Relaxed point defects in BiP5 (P-1)

Each is one defect in a periodic cell, named by the atoms that it adds and removes. Nearby atoms may have rearranged, and its site needn't be the most stable one. Unless it was free, the lattice is the bulk crystal's, which may come from another functional.

One Bi vacancy (Bi7P40, charge -1), loosely relaxed in r2SCAN+rVV10:
47
Lattice="8.8673 0.2176 -5.6587 1.8511 -8.9889 -5.2048 -3.2891 0.4191 -10.9326" pbc="T T T"
P 7.395 -7.892 -20.901
P 7.145 -5.932 -17.693
P 5.595 -4.378 -17.474
P 3.901 -5.806 -17.408
P 7.291 -6.582 -15.6
P 5.575 -7.966 -15.438
P 8.977 -8.014 -15.398
P 0.533 -7.072 -15.403
P 3.779 -6.71 -15.425
P 2.026 -3.534 -15.426
P 3.653 -2.046 -15.42
Bi 5.642 -3.784 -14.844
Bi 3.648 0.046 -12.734
Bi 0.254 -4.352 -12.365
P 8.746 -6.184 -12.133
P 5.628 -1.664 -12.054
P 3.719 -4.709 -11.857
P 7.156 -4.699 -11.887
P 2.117 -6.228 -11.833
P 5.44 -6.103 -11.791
P 1.531 -1.282 -11.766
P -1.423 -1.323 -11.744
P 0.044 0.433 -11.529
P 9.032 -6.822 -10.062
P 5.302 -2.159 -9.951
P 7.31 -8.246 -9.933
P 3.655 -3.626 -9.901
P 0.226 -3.588 -9.781
P 1.962 -2.197 -9.839
P 1.762 -6.755 -9.724
P 5.7 -6.779 -9.717
P -1.351 -2.052 -9.659
Bi 7.239 -3.918 -9.284
Bi 3.73 -8.495 -9.05
Bi 5.336 -0.146 -7.296
Bi 1.853 -4.68 -7.031
P 7.251 -1.923 -6.6
P 3.372 -1.818 -6.585
P 5.394 -4.919 -6.508
P -1.617 -0.367 -6.469
P 3.802 -6.455 -6.433
P 1.786 -0.323 -6.437
P 0.104 -1.761 -6.309
P 3.641 -2.504 -4.519
P 1.924 -3.905 -4.427
P 0.33 -2.41 -4.225
P -0.03 -0.619 -1.03

One Bi vacancy (Bi7P40, charge -3), relaxed in r2SCAN+rVV10:
47
Lattice="8.8673 0.2176 -5.6587 1.8511 -8.9889 -5.2048 -3.2891 0.4191 -10.9326" pbc="T T T"
P 7.429 -7.781 -20.837
P 7.07 -5.941 -17.685
P 5.52 -4.41 -17.439
P 3.846 -5.869 -17.222
P 7.27 -6.581 -15.604
P 8.989 -7.958 -15.388
P 5.539 -7.938 -15.358
P 2.021 -3.497 -15.428
P 3.654 -2.016 -15.441
P 0.379 -6.826 -15.228
P 3.906 -6.514 -15.157
Bi 5.61 -3.799 -14.789
Bi 3.636 0.126 -12.718
Bi 0.257 -4.515 -12.617
P 1.675 -1.59 -12.165
P 8.725 -6.153 -12.134
P 5.634 -1.565 -12.055
P 3.757 -4.756 -11.859
P 2.148 -6.248 -11.787
P 7.12 -4.706 -11.848
P -1.503 -1.493 -11.757
P 0.145 -0.038 -11.84
P 5.458 -6.156 -11.684
P 9.006 -6.817 -10.072
P 1.943 -2.19 -10.068
P 0.265 -3.627 -9.969
P 3.653 -3.601 -9.952
P 5.294 -2.122 -9.967
P 7.337 -8.256 -9.915
P 1.777 -6.725 -9.686
P -1.291 -2.131 -9.655
P 5.729 -6.813 -9.61
Bi 7.241 -3.877 -9.238
Bi 3.757 -8.512 -8.858
Bi 5.32 -0.101 -7.306
Bi 1.84 -4.655 -7.096
P 7.271 -1.853 -6.605
P 3.357 -1.794 -6.637
P 5.373 -4.958 -6.465
P -1.606 -0.287 -6.476
P 1.806 -0.292 -6.366
P 3.74 -6.441 -6.319
P 0.1 -1.698 -6.321
P 3.628 -2.474 -4.578
P 1.896 -3.864 -4.486
P 0.321 -2.363 -4.248
P 0.042 -0.575 -0.959

One Bi vacancy (Bi7P40, charge -5), loosely relaxed in r2SCAN+rVV10:
47
Lattice="8.8673 0.2176 -5.6587 1.8511 -8.9889 -5.2048 -3.2891 0.4191 -10.9326" pbc="T T T"
P 7.341 -7.718 -20.966
P 7.056 -5.929 -17.738
P 5.521 -4.364 -17.513
P 3.83 -5.833 -17.421
P 7.244 -6.568 -15.665
P 5.527 -7.952 -15.477
P 9.015 -7.902 -15.394
P 3.787 -6.636 -15.41
P 1.973 -3.564 -15.401
P 3.608 -2.118 -15.343
P 0.315 -6.804 -15.213
Bi 5.518 -3.994 -14.817
Bi 3.679 0.054 -12.783
Bi 0.272 -4.508 -12.552
P 8.701 -6.069 -12.309
P 7.225 -4.461 -12.068
P 5.68 -1.623 -12.074
P 1.618 -1.515 -12.08
P 5.547 -5.931 -12.028
P 3.702 -4.701 -11.992
P 2.174 -6.295 -11.801
P -1.524 -1.498 -11.648
P 0.135 0.026 -11.244
P 8.941 -6.72 -10.234
P 1.937 -2.249 -10.066
P 7.238 -8.102 -9.98
P 5.554 -6.719 -9.994
P 3.659 -3.657 -10.023
P 5.308 -2.203 -9.99
P 0.221 -3.677 -9.938
P 1.934 -6.895 -9.702
P -1.435 -2.284 -9.609
Bi 7.206 -4.045 -9.366
Bi 4.316 -8.51 -8.007
Bi 1.885 -4.649 -7.159
Bi 5.374 -0.188 -7.238
P 5.384 -4.881 -6.514
P 7.248 -1.975 -6.501
P 3.312 -1.72 -6.547
P -1.573 -0.309 -6.417
P 3.757 -6.428 -6.293
P 0.22 -1.598 -6.22
P 1.899 -0.145 -5.93
P 1.86 -3.885 -4.483
P 3.601 -2.52 -4.535
P 0.293 -2.381 -4.183
P 0.003 -0.607 -1.024

One Bi vacancy (Bi7P40, charge -2, atomic moments summing to 0.5 μB), loosely relaxed in r2SCAN+rVV10:
47
Lattice="8.8673 0.2176 -5.6587 1.8511 -8.9889 -5.2048 -3.2891 0.4191 -10.9326" pbc="T T T"
P 7.388 -7.816 -20.87
P 7.133 -5.93 -17.694
P 5.571 -4.397 -17.464
P 3.88 -5.854 -17.347
P 7.298 -6.584 -15.609
P 5.587 -7.969 -15.426
P 8.989 -8 -15.404
P 0.417 -6.924 -15.361
P 2.023 -3.529 -15.434
P 3.659 -2.057 -15.428
P 3.839 -6.66 -15.331
Bi 5.623 -3.828 -14.836
Bi 3.653 0.05 -12.729
Bi 0.26 -4.38 -12.439
P 8.737 -6.173 -12.136
P 5.636 -1.65 -12.055
P 3.726 -4.721 -11.879
P 7.146 -4.694 -11.89
P 1.588 -1.402 -11.914
P 2.125 -6.238 -11.84
P 5.445 -6.111 -11.802
P -1.43 -1.318 -11.707
P 0.099 0.332 -11.366
P 8.994 -6.808 -10.064
P 5.299 -2.166 -9.956
P 7.294 -8.241 -9.934
P 3.66 -3.65 -9.921
P 1.975 -2.204 -9.936
P 0.234 -3.595 -9.848
P 1.777 -6.75 -9.726
P 5.689 -6.772 -9.728
P -1.35 -2.092 -9.652
Bi 7.241 -3.913 -9.274
Bi 3.74 -8.481 -9.002
Bi 5.337 -0.138 -7.302
Bi 1.84 -4.661 -7.065
P 7.27 -1.896 -6.595
P 3.371 -1.812 -6.6
P 5.391 -4.945 -6.503
P -1.61 -0.36 -6.47
P 3.769 -6.452 -6.432
P 1.792 -0.316 -6.415
P 0.109 -1.751 -6.31
P 1.917 -3.902 -4.452
P 3.637 -2.503 -4.54
P 0.33 -2.403 -4.228
P -0.009 -0.581 -0.98

One P vacancy (Bi8P39, charge +1), relaxed in r2SCAN+rVV10:
47
Lattice="8.8673 0.2176 -5.6587 1.8511 -8.9889 -5.2048 -3.2891 0.4191 -10.9326" pbc="T T T"
P 7.416 -7.865 -20.802
P 7.145 -6.032 -17.443
P 5.56 -4.542 -17.448
P 3.979 -6.057 -17.268
P 4.958 -7.556 -15.859
P 3.684 -1.938 -15.457
P 7.107 -6.632 -15.352
P 8.932 -8.055 -15.33
P 2.041 -3.417 -15.314
P 0.26 -6.682 -15.075
Bi 5.659 -3.68 -14.858
Bi 2.468 -8.378 -14.509
Bi 3.657 0.04 -13.03
Bi 0.179 -4.461 -12.456
P 1.719 -1.657 -12.254
P 5.635 -1.585 -12.122
P 8.772 -6.185 -12.032
P 0.169 -0.135 -11.967
P 7.163 -4.705 -11.874
P 2.116 -6.21 -11.795
P 3.762 -4.737 -11.832
P -1.539 -1.519 -11.789
P 5.466 -6.135 -11.707
P 2.015 -2.158 -10.147
P 9.003 -6.849 -9.961
P 5.299 -2.069 -10.018
P 7.276 -8.265 -9.907
P 3.693 -3.577 -9.916
P 0.322 -3.546 -9.861
P 1.685 -6.754 -9.701
P -1.269 -2.047 -9.668
P 5.703 -6.766 -9.622
Bi 7.204 -3.846 -9.3
Bi 3.694 -8.449 -8.979
Bi 5.322 -0.031 -7.296
Bi 1.915 -4.732 -6.994
P 3.387 -1.79 -6.654
P 7.265 -1.785 -6.633
P -1.617 -0.298 -6.447
P 1.796 -0.314 -6.384
P 0.091 -1.723 -6.304
P 3.845 -6.498 -6.223
P 5.523 -5.087 -6.211
P 3.62 -2.422 -4.571
P 1.929 -3.849 -4.434
P 0.329 -2.37 -4.226
P 0.049 -0.53 -0.986

One P vacancy (Bi8P39, charge -1), loosely relaxed in r2SCAN+rVV10:
47
Lattice="8.8673 0.2176 -5.6587 1.8511 -8.9889 -5.2048 -3.2891 0.4191 -10.9326" pbc="T T T"
P 7.359 -7.804 -20.86
P 7.144 -6.105 -17.489
P 5.578 -4.58 -17.322
P 3.822 -5.935 -17.196
P 3.701 -1.912 -15.459
P 5.607 -8.137 -15.392
P 7.391 -6.813 -15.429
P 2.051 -3.364 -15.358
P 8.987 -8.305 -15.314
P 0.128 -6.539 -15.171
P 4.063 -6.621 -15.129
Bi 5.611 -3.697 -14.759
Bi 2.063 -8.308 -14.507
Bi 3.671 0.015 -12.774
Bi 0.291 -4.649 -12.38
P 8.826 -6.105 -12.159
P 5.574 -1.787 -12.082
P 1.684 -1.65 -12.098
P 7.184 -0.275 -12.073
P 3.786 -4.685 -11.991
P 7.271 -4.572 -11.954
P 5.577 -5.983 -11.894
P 0.135 -0.126 -11.929
P 2.315 -6.274 -11.767
P -1.54 -1.555 -11.793
P 8.952 -6.806 -10.087
P 7.227 -8.196 -10
P 3.675 -3.733 -9.976
P 1.985 -2.302 -10.017
P 0.281 -3.713 -9.854
P 5.284 -2.222 -9.948
P 5.657 -6.67 -9.816
P -1.298 -2.203 -9.708
Bi 3.039 -7.706 -9.517
Bi 7.299 -3.915 -9.294
Bi 5.332 -0.075 -7.367
Bi 1.934 -4.543 -6.904
P 7.289 -1.812 -6.634
P 3.352 -1.693 -6.492
P 1.689 -0.288 -6.477
P 5.432 -4.914 -6.363
P 3.799 -6.39 -6.33
P 0.101 -1.814 -6.265
P 3.653 -2.342 -4.421
P 1.971 -3.786 -4.286
P 0.368 -2.281 -4.143
P 0.062 -0.55 -1.013

One P vacancy (Bi8P39, charge -3), loosely relaxed in r2SCAN+rVV10:
47
Lattice="8.8673 0.2176 -5.6587 1.8511 -8.9889 -5.2048 -3.2891 0.4191 -10.9326" pbc="T T T"
P 7.358 -7.747 -20.844
P 7.195 -6.013 -17.492
P 5.564 -4.581 -17.307
P 3.843 -5.97 -17.146
P 3.666 -1.907 -15.468
P 5.639 -8.104 -15.385
P 7.418 -6.769 -15.425
P 2.05 -3.405 -15.401
P 9.026 -8.242 -15.294
P 0.162 -6.54 -15.191
P 4.049 -6.647 -15.08
Bi 5.589 -3.659 -14.73
Bi 2.042 -8.382 -14.529
Bi 3.685 0.124 -12.792
Bi 0.254 -4.483 -12.529
P 8.763 -6.122 -12.16
P 5.599 -1.678 -12.114
P 1.736 -1.616 -12.139
P 0.121 -0.147 -11.963
P 7.149 -4.662 -11.945
P -1.581 -1.563 -11.856
P 3.682 -4.808 -11.833
P 5.478 -6.104 -11.725
P 2.131 -6.191 -11.089
P 8.953 -6.753 -10.073
P 1.972 -2.25 -10.062
P 0.24 -3.657 -9.982
P 3.709 -3.643 -9.959
P 5.33 -2.1 -9.996
P 7.33 -8.237 -9.937
P -1.353 -2.139 -9.759
P 5.736 -6.781 -9.66
Bi 3.338 -8.012 -9.386
Bi 7.276 -3.883 -9.332
Bi 5.335 -0.095 -7.364
Bi 1.884 -4.595 -7.083
P 3.391 -1.822 -6.603
P 7.31 -1.798 -6.641
P 1.778 -0.328 -6.527
P 3.787 -6.397 -6.374
P 5.449 -4.946 -6.403
P -1.635 -0.362 -6.417
P 0.094 -1.766 -6.346
P 3.618 -2.444 -4.514
P 1.92 -3.872 -4.418
P 0.361 -2.337 -4.243
P 0.056 -0.507 -1.015

One P vacancy (Bi8P39, charge -2, atomic moments summing to 0.5 μB), loosely relaxed in r2SCAN+rVV10:
47
Lattice="8.8673 0.2176 -5.6587 1.8511 -8.9889 -5.2048 -3.2891 0.4191 -10.9326" pbc="T T T"
P 7.35 -7.792 -20.829
P 7.143 -6.077 -17.514
P 5.566 -4.57 -17.318
P 3.833 -5.944 -17.183
P 5.625 -8.132 -15.377
P 7.388 -6.787 -15.45
P 2.047 -3.395 -15.372
P 3.702 -1.944 -15.432
P 8.987 -8.263 -15.306
P 4.066 -6.633 -15.122
P 0.122 -6.539 -15.115
Bi 5.616 -3.723 -14.729
Bi 2.075 -8.315 -14.456
Bi 3.671 0.024 -12.765
Bi 0.271 -4.605 -12.447
P 8.814 -6.126 -12.162
P 1.687 -1.651 -12.095
P 5.615 -1.743 -12.099
P 3.797 -4.679 -12.003
P 7.278 -4.578 -11.956
P 5.578 -5.985 -11.853
P 0.132 -0.137 -11.904
P 2.301 -6.256 -11.812
P -1.538 -1.57 -11.774
P 8.94 -6.803 -10.082
P 7.193 -8.169 -9.95
P 3.703 -3.722 -9.995
P 1.984 -2.325 -10.024
P 5.303 -2.206 -9.975
P 0.273 -3.736 -9.883
P 5.616 -6.656 -9.773
P -1.3 -2.221 -9.693
Bi 2.848 -7.532 -9.467
Bi 7.307 -3.911 -9.304
Bi 5.328 -0.084 -7.312
Bi 1.975 -4.66 -7.024
P 3.355 -1.757 -6.577
P 7.287 -1.818 -6.603
P 1.745 -0.277 -6.464
P 5.42 -4.947 -6.371
P -1.631 -0.444 -6.413
P 3.816 -6.455 -6.289
P 0.142 -1.774 -6.288
P 3.648 -2.378 -4.493
P 1.964 -3.798 -4.338
P 0.39 -2.286 -4.156
P 0.061 -0.56 -0.985

One interstitial Bi atom (Bi9P40, charge +1), loosely relaxed in r2SCAN+rVV10:
49
Lattice="8.8673 0.2176 -5.6587 1.8511 -8.9889 -5.2048 -3.2891 0.4191 -10.9326" pbc="T T T"
P 7.243 -7.667 -20.983
P 7.074 -5.91 -17.877
P 3.8 -5.772 -17.668
P 5.528 -4.366 -17.608
P 7.303 -6.475 -15.772
P 5.601 -7.864 -15.676
P 3.891 -6.509 -15.66
P 2.065 -3.556 -15.454
P 3.696 -2.079 -15.473
P 8.938 -7.905 -15.355
P 0.081 -6.475 -15.328
Bi 5.455 -4.067 -14.877
Bi 3.759 -8.037 -13.298
Bi 3.69 0.015 -12.927
Bi 0.249 -4.468 -12.735
P 8.6 -6.057 -12.314
P 5.596 -1.703 -12.054
P 7.121 -4.477 -11.964
P 1.666 -1.538 -12.047
P 5.447 -5.885 -11.86
P 3.694 -4.574 -11.888
P -1.555 -1.549 -11.913
P 7.252 -0.269 -11.906
P 2.186 -6.234 -11.814
P 0.115 -0.033 -11.684
P 8.84 -6.711 -10.258
P 7.18 -8.143 -9.978
P 0.246 -3.79 -10.043
P 1.871 -2.267 -10.002
P 3.599 -3.637 -9.879
P -1.467 -2.46 -9.911
P 5.224 -2.149 -9.946
P 5.606 -6.659 -9.807
P 1.813 -6.771 -9.736
Bi 7.177 -3.944 -9.279
Bi -0.789 0.161 -9.11
Bi 3.783 -8.317 -8.687
Bi 5.28 -0.152 -7.277
Bi 1.722 -4.547 -7.136
P 5.342 -4.813 -6.587
P 7.238 -1.889 -6.635
P 3.694 -6.284 -6.453
P 3.373 -1.92 -6.512
P 0.052 -1.926 -6.055
P 1.771 -0.563 -5.95
P 3.627 -2.597 -4.464
P 1.909 -4.005 -4.395
P 0.348 -2.501 -3.982
P -0.008 -0.59 -1.047

One interstitial Bi atom (Bi9P40, charge +3), loosely relaxed in r2SCAN+rVV10:
49
Lattice="8.8673 0.2176 -5.6587 1.8511 -8.9889 -5.2048 -3.2891 0.4191 -10.9326" pbc="T T T"
P 7.278 -7.676 -20.979
P 7.133 -6.08 -17.807
P 3.591 -6.009 -17.711
P 5.435 -4.747 -17.326
P 5.65 -7.853 -15.726
P 7.431 -6.551 -15.674
P 4.445 -6.015 -15.73
P 2.04 -3.618 -15.462
P 9.024 -8.028 -15.36
P 0.073 -6.438 -15.386
P 3.572 -2.02 -15.424
Bi 5.528 -3.555 -14.254
Bi 3.919 -7.886 -13.363
Bi 3.564 0.081 -13.055
Bi 0.172 -4.475 -12.762
P 8.557 -6.088 -12.303
P 1.646 -1.589 -12.113
P 5.532 -1.573 -12.103
P -1.711 -1.685 -11.879
P -0.025 -0.207 -11.889
P 2.157 -6.203 -11.841
P 3.695 -4.596 -11.782
P 7.113 -4.506 -11.835
P 5.441 -5.903 -11.676
P 8.853 -6.735 -10.239
P 0.267 -3.793 -10.062
P 7.227 -8.204 -9.958
P 1.854 -2.202 -10.026
P 5.228 -2.09 -9.996
P 1.798 -6.787 -9.77
P 3.593 -3.556 -9.844
P -1.383 -2.423 -9.824
P 5.66 -6.733 -9.665
Bi -0.587 0.298 -9.279
Bi 7.188 -3.81 -9.207
Bi 3.724 -8.401 -8.806
Bi 1.674 -4.581 -7.2
Bi 5.253 -0.171 -7.24
P 5.283 -4.856 -6.614
P 7.195 -1.889 -6.574
P 3.637 -6.328 -6.54
P 3.37 -1.971 -6.538
P -1.59 -0.436 -6.4
P 0.025 -1.936 -6.182
P 1.752 -0.574 -6.149
P 1.857 -4.04 -4.453
P 3.592 -2.66 -4.48
P 0.387 -2.439 -4.077
P -0.055 -0.611 -1.041

One interstitial Bi atom (Bi9P40, charge -1), loosely relaxed in r2SCAN+rVV10:
49
Lattice="8.8673 0.2176 -5.6587 1.8511 -8.9889 -5.2048 -3.2891 0.4191 -10.9326" pbc="T T T"
P 7.31 -7.888 -20.826
P 7.11 -6.174 -17.413
P 5.522 -4.676 -17.334
P 3.762 -6.021 -17.123
P 8.85 -8.473 -15.351
P 5.516 -8.282 -15.426
P 7.26 -6.964 -15.359
P 3.674 -1.984 -15.41
P 1.992 -3.412 -15.244
P 4.046 -6.719 -15.088
P 0.063 -6.612 -15.096
Bi 5.618 -3.755 -14.786
Bi 2.04 -8.346 -14.412
Bi 3.612 0.162 -12.925
Bi 0.062 -4.555 -12.537
P 5.612 -1.602 -12.356
P 3.778 -4.783 -12.263
P 1.586 -1.514 -12.295
P 2.121 -6.178 -12.053
P 8.727 -6.192 -11.984
P 7.096 -4.757 -11.864
P 0.055 -0.011 -11.88
P 5.424 -6.193 -11.796
P -1.582 -1.489 -11.842
P 3.68 -3.48 -10.417
P 1.898 -2.188 -10.243
P 5.286 -1.894 -10.211
P 7.2 -8.387 -9.971
P 8.866 -6.948 -9.957
P 0.241 -3.644 -9.983
P -1.354 -2.172 -9.778
P 5.599 -6.821 -9.682
Bi 1.84 -6.595 -9.475
Bi 6.986 -3.833 -9.327
Bi 3.891 -8.744 -8.981
P 3.999 -4.804 -8.905
Bi 5.345 -0.173 -7.337
Bi 1.779 -4.549 -6.823
P 3.35 -1.845 -6.711
P 7.26 -1.934 -6.606
P -1.624 -0.352 -6.568
P 0.079 -1.762 -6.374
P 1.775 -0.334 -6.439
P 3.704 -6.373 -6.212
P 5.417 -4.968 -6.209
P 3.597 -2.396 -4.59
P 1.844 -3.74 -4.265
P 0.173 -2.313 -4.248
P -0.043 -0.579 -1.002

One interstitial Bi atom (Bi9P40, charge -3), loosely relaxed in r2SCAN+rVV10:
49
Lattice="8.8673 0.2176 -5.6587 1.8511 -8.9889 -5.2048 -3.2891 0.4191 -10.9326" pbc="T T T"
P 7.383 -7.987 -20.844
P 7.151 -6.251 -17.369
P 5.393 -4.974 -17.355
P 3.901 -6.657 -17.144
P 3.787 -1.504 -15.653
P 9.077 -8.138 -15.287
P 7.271 -6.899 -15.297
P 5.709 -8.468 -15.247
P 0.132 -6.599 -15.053
P 4.13 -6.991 -14.996
Bi 5.264 -3.717 -14.942
Bi 2.242 -4.529 -14.613
Bi 1.973 -8.515 -14.389
Bi 3.827 0.026 -12.804
Bi -0.136 -4.375 -12.396
P 1.742 -1.598 -12.228
P 5.659 -1.823 -11.972
P 7.194 -0.243 -12.048
P 0.216 -0.023 -11.955
P 8.841 -6.171 -11.947
P -1.478 -1.444 -11.866
P 7.213 -4.722 -11.811
P 1.99 -6.071 -11.661
P 5.472 -6.126 -11.686
P 3.741 -4.716 -11.689
P 1.917 -2.145 -10.1
P 7.316 -8.335 -9.895
P 9.028 -6.953 -9.903
P 3.605 -3.583 -9.766
P 0.193 -3.51 -9.831
P 5.335 -2.197 -9.829
P -1.456 -2.074 -9.764
P 5.743 -6.817 -9.623
P 1.695 -6.709 -9.598
Bi 7.292 -3.958 -9.156
Bi 3.707 -8.442 -8.906
Bi 5.39 0.09 -7.394
Bi 2.037 -4.701 -6.904
P 7.439 -1.69 -6.861
P 3.207 -1.403 -6.813
P 5.594 -5.624 -6.494
P 1.562 -0.03 -6.463
P 0.123 -1.696 -6.353
P 3.74 -6.726 -6.315
P 5.268 -3.002 -5.364
P 3.529 -1.869 -4.715
P 2.13 -3.59 -4.41
P 0.336 -2.354 -4.273
P 0.172 -0.42 -1.142

One interstitial Bi atom (Bi9P40, charge -2, atomic moments summing to 0.5 μB), loosely relaxed in r2SCAN+rVV10:
49
Lattice="8.8673 0.2176 -5.6587 1.8511 -8.9889 -5.2048 -3.2891 0.4191 -10.9326" pbc="T T T"
P 7.379 -7.995 -20.836
P 7.139 -6.19 -17.347
P 5.389 -4.907 -17.337
P 3.917 -6.594 -17.184
P 3.795 -1.515 -15.636
P 5.707 -8.451 -15.291
P 9.059 -8.131 -15.294
P 7.261 -6.878 -15.288
P 4.104 -7.003 -15.052
P 0.135 -6.644 -15.074
Bi 5.276 -3.724 -14.892
Bi 2.274 -4.538 -14.65
Bi 1.977 -8.562 -14.426
Bi 3.81 0 -12.81
Bi -0.011 -4.457 -12.338
P 1.743 -1.623 -12.226
P 5.672 -1.806 -11.998
P 0.187 -0.095 -11.963
P 8.848 -6.169 -11.927
P -1.522 -1.481 -11.902
P 7.224 -4.714 -11.805
P 2.039 -6.136 -11.67
P 5.485 -6.119 -11.676
P 3.748 -4.72 -11.69
P 1.92 -2.167 -10.098
P 7.304 -8.315 -9.89
P 9.03 -6.946 -9.883
P 5.336 -2.178 -9.857
P 3.623 -3.58 -9.77
P 0.185 -3.521 -9.804
P -1.467 -2.092 -9.794
P 5.739 -6.801 -9.617
P 1.687 -6.715 -9.592
Bi 7.293 -3.925 -9.175
Bi 3.702 -8.434 -8.934
Bi 5.369 0.11 -7.373
Bi 2.04 -4.704 -6.874
P 7.402 -1.656 -6.844
P 3.209 -1.413 -6.797
P 5.57 -5.599 -6.455
P 1.577 -0.026 -6.46
P 0.122 -1.679 -6.365
P -1.669 -0.434 -6.403
P 3.733 -6.737 -6.316
P 5.264 -2.979 -5.344
P 3.518 -1.876 -4.693
P 2.116 -3.601 -4.391
P 0.332 -2.341 -4.284
P 0.157 -0.412 -1.139

One interstitial P atom (Bi8P41, charge +1), loosely relaxed in r2SCAN+rVV10:
49
Lattice="8.8673 0.2176 -5.6587 1.8511 -8.9889 -5.2048 -3.2891 0.4191 -10.9326" pbc="T T T"
P 7.37 -7.754 -20.767
P 6.993 -5.981 -17.855
P 5.409 -4.512 -17.431
P 3.744 -5.959 -17.302
P 5.698 -7.962 -15.829
P 7.384 -6.46 -15.732
P 9.028 -7.929 -15.422
P 3.731 -2.136 -15.358
P 2.031 -3.523 -15.34
P 0.215 -6.581 -15.181
P 4.071 -6.625 -15.238
Bi 5.667 -3.911 -14.675
Bi 2.134 -8.402 -14.513
Bi 3.613 -0.123 -13.15
Bi 0.17 -4.511 -12.674
P 8.689 -5.988 -12.075
P 1.677 -1.759 -12.096
P 5.647 -1.59 -12.15
P 2.155 -6.246 -11.91
P 3.739 -4.71 -11.945
P 0.132 -0.238 -11.873
P 5.51 -6.021 -11.75
P 7.129 -4.509 -11.705
P -1.574 -1.63 -11.644
P 5.092 -2.008 -10.085
P 9.022 -6.652 -10.002
P 0.197 -3.958 -9.96
P 3.619 -3.749 -9.954
P 1.848 -2.44 -10.012
P 1.823 -6.698 -9.793
P 7.294 -8.034 -9.738
P 5.653 -6.602 -9.646
P -1.274 -2.363 -9.597
P 3.659 -0.549 -9.223
Bi 3.755 -8.41 -9.007
Bi 7.216 -3.701 -8.959
Bi 5.449 0.074 -7.063
Bi 1.856 -4.589 -7.046
P 7.272 -1.808 -6.458
P 3.519 -1.731 -6.493
P 3.727 -6.44 -6.355
P 5.349 -4.953 -6.392
P -1.543 -0.368 -6.442
P 1.837 -0.336 -6.344
P 0.15 -1.785 -6.156
P 1.972 -3.868 -4.415
P 3.684 -2.454 -4.446
P 0.428 -2.367 -4.054
P 0.063 -0.594 -0.873

One interstitial P atom (Bi8P41, charge +3), loosely relaxed in r2SCAN+rVV10:
49
Lattice="8.8673 0.2176 -5.6587 1.8511 -8.9889 -5.2048 -3.2891 0.4191 -10.9326" pbc="T T T"
P 7.384 -7.717 -20.811
P 6.934 -6.012 -17.635
P 5.357 -4.535 -17.397
P 3.697 -5.958 -17.125
P 7.381 -6.395 -15.519
P 3.7 -1.862 -15.464
P 5.692 -7.897 -15.369
P 2.026 -3.305 -15.432
P 9.032 -7.885 -15.313
P 0.23 -6.551 -15.154
P 4.119 -6.428 -15.001
Bi 5.546 -3.68 -14.684
Bi 2.206 -7.979 -13.76
Bi 3.948 0.482 -13.064
Bi -0.123 -4.561 -12.963
P 1.958 -1.746 -12.374
P 8.719 -6.119 -12.168
P 5.6 -1.476 -12.113
P 3.822 -4.76 -11.956
P 7.109 -4.666 -11.904
P 0.281 -0.384 -11.91
P 5.489 -6.177 -11.762
P 2.033 -6.051 -11.799
P -1.517 -1.666 -11.619
P 1.753 -2.836 -10.451
P 1.907 -0.66 -10.359
P 8.97 -6.742 -10.096
P 3.721 -3.741 -9.969
P 5.156 -2.053 -10.032
P 7.316 -8.21 -9.945
P 0.036 -4.034 -9.947
P 1.875 -6.734 -9.731
P 5.731 -6.735 -9.664
P -1.216 -2.275 -9.542
Bi 7.133 -3.838 -9.274
Bi 3.801 -8.436 -8.946
Bi 5.388 -0.006 -7.372
Bi 1.808 -4.633 -7.11
P 3.368 -1.716 -6.761
P 7.356 -1.748 -6.62
P 5.367 -4.906 -6.39
P 3.723 -6.359 -6.298
P -1.569 -0.32 -6.33
P 1.775 -0.291 -6.319
P 0.104 -1.75 -6.166
P 3.615 -2.337 -4.676
P 1.948 -3.801 -4.495
P 0.339 -2.373 -4.09
P 0.181 -0.548 -0.898

One interstitial P atom (Bi8P41, charge -1), loosely relaxed in r2SCAN+rVV10:
49
Lattice="8.8673 0.2176 -5.6587 1.8511 -8.9889 -5.2048 -3.2891 0.4191 -10.9326" pbc="T T T"
P 7.411 -8 -20.812
P 7.096 -6.056 -17.467
P 5.39 -4.705 -17.403
P 3.857 -6.298 -17.26
P 3.869 -1.417 -15.623
P 5.678 -8.277 -15.373
P 9.055 -8.068 -15.39
P 7.286 -6.746 -15.406
P 0.136 -6.554 -15.173
P 4.094 -6.786 -15.131
P 2.15 -4.467 -15.14
P 2.049 -2.372 -14.951
Bi 5.246 -3.669 -14.903
Bi 2.022 -8.385 -14.49
Bi 3.683 -0.05 -12.74
Bi 0.151 -4.495 -12.537
P 5.66 -1.747 -12.065
P 2.121 -6.218 -11.875
P 8.843 -6.203 -11.931
P 1.733 -1.752 -11.949
P 0.162 -0.227 -11.895
P 3.773 -4.744 -11.842
P 7.222 -4.746 -11.849
P -1.558 -1.609 -11.847
P 5.496 -6.144 -11.703
P 7.296 -8.333 -9.947
P 9.033 -6.964 -9.881
P 0.184 -3.779 -9.892
P 1.906 -2.371 -9.856
P 5.297 -2.204 -9.949
P 1.776 -6.765 -9.783
P 3.674 -3.725 -9.847
P -1.424 -2.299 -9.769
P 5.731 -6.834 -9.639
Bi 7.301 -3.887 -9.277
Bi 3.721 -8.535 -9.041
Bi 5.387 0.12 -7.443
Bi 1.955 -4.736 -6.954
P 7.311 -1.714 -6.869
P 3.344 -1.58 -6.9
P 1.696 -0.173 -6.559
P -1.648 -0.397 -6.475
P 3.738 -6.657 -6.403
P 5.452 -5.278 -6.368
P 0.11 -1.715 -6.44
P 3.5 -1.924 -4.762
P 2.107 -3.643 -4.452
P 0.343 -2.35 -4.355
P 0.128 -0.522 -1.104
